Ta5Cu4Ge4 (I4/m)

The starting structure is a guess, made by putting other elements into another crystal's structure, and relaxing or resizing it with learned potentials.

How was it computed?
The geometry is from r2SCAN (our DFT code, 500 eV cutoff) under symmetry constraints. Single-point runs followed with the hybrid HSE06 (our DFT code). Values from PBEsol (our DFT code) follow a separate relaxation.

Computing times, on virtual CPUs of a shared AMD EPYC server
Method | k-points | One run
r2SCAN (our DFT code) | 9×4×4 | 2.3 min on 1 CPU
r2SCAN (VASP) | 9×4×4 | not given
PBEsol (our DFT code) | 9×4×4 | 1.8 min on 1 CPU
r2SCAN+SOC (our DFT code) | 9×4×4 | 2.3 min on 4 CPUs
HSE06 (our DFT code) | 9×4×4 | 87 s on 8 CPUs
HSE12s (our DFT code) | 9×4×4 | 85 s on 8 CPUs
One run is the wall time to compute the 13-atom cell from scratch, at fixed geometry with those k-points, plus any analysis of its bands, orbitals and charges, which differs between methods.

HSE06 tends to make a metal's bands too wide and its moments too large, so a GGA is often nearer to measurement. The density of states is a broadened average over interpolated bands, and can be 20% or more from the value at the Fermi level itself.

Where are the atoms?
The crystal is tetragonal (I4/m). Its primitive cell in POSCAR format:
Ta5Cu4Ge4
1.0
0 0 3.6659
-5.1246 5.1246 1.833
-5.1246 -5.1246 1.833
Cu Ge Ta
4 4 5
Direct
0.5802 0.5213 0.3183
0.4198 0.4787 0.6817
0.1015 0.3183 0.4787
0.8985 0.6817 0.5213
0.2527 0.8084 0.6863
0.7473 0.1916 0.3137
0.0611 0.6863 0.1916
0.9389 0.3137 0.8084
0 0 0
0.3728 0.9325 0.322
0.6272 0.0675 0.678
0.3053 0.322 0.0675
0.6947 0.678 0.9325

What is known of its stability?
At 0 K, PBEsol finds no imaginary vibration at the zone centre.

What does the calculation predict?
Property | r2SCAN | HSE06 | PBEsol
Formation energy (eV/atom) | −0.279 | n/a | −0.302
Volume per atom (Å³) | 14.81 | n/a | 14.62
Bulk modulus (GPa) | n/a | n/a | 197
Density of states within 0.4 eV of E_F (states/eV per atom) | 0.27 | 0.22 | 0.30
Shear modulus (GPa) | n/a | n/a | 92

It has no band gap in r2SCAN, and the states at the Fermi level are mainly Ta d. It has none in HSE06 or HSE12s either.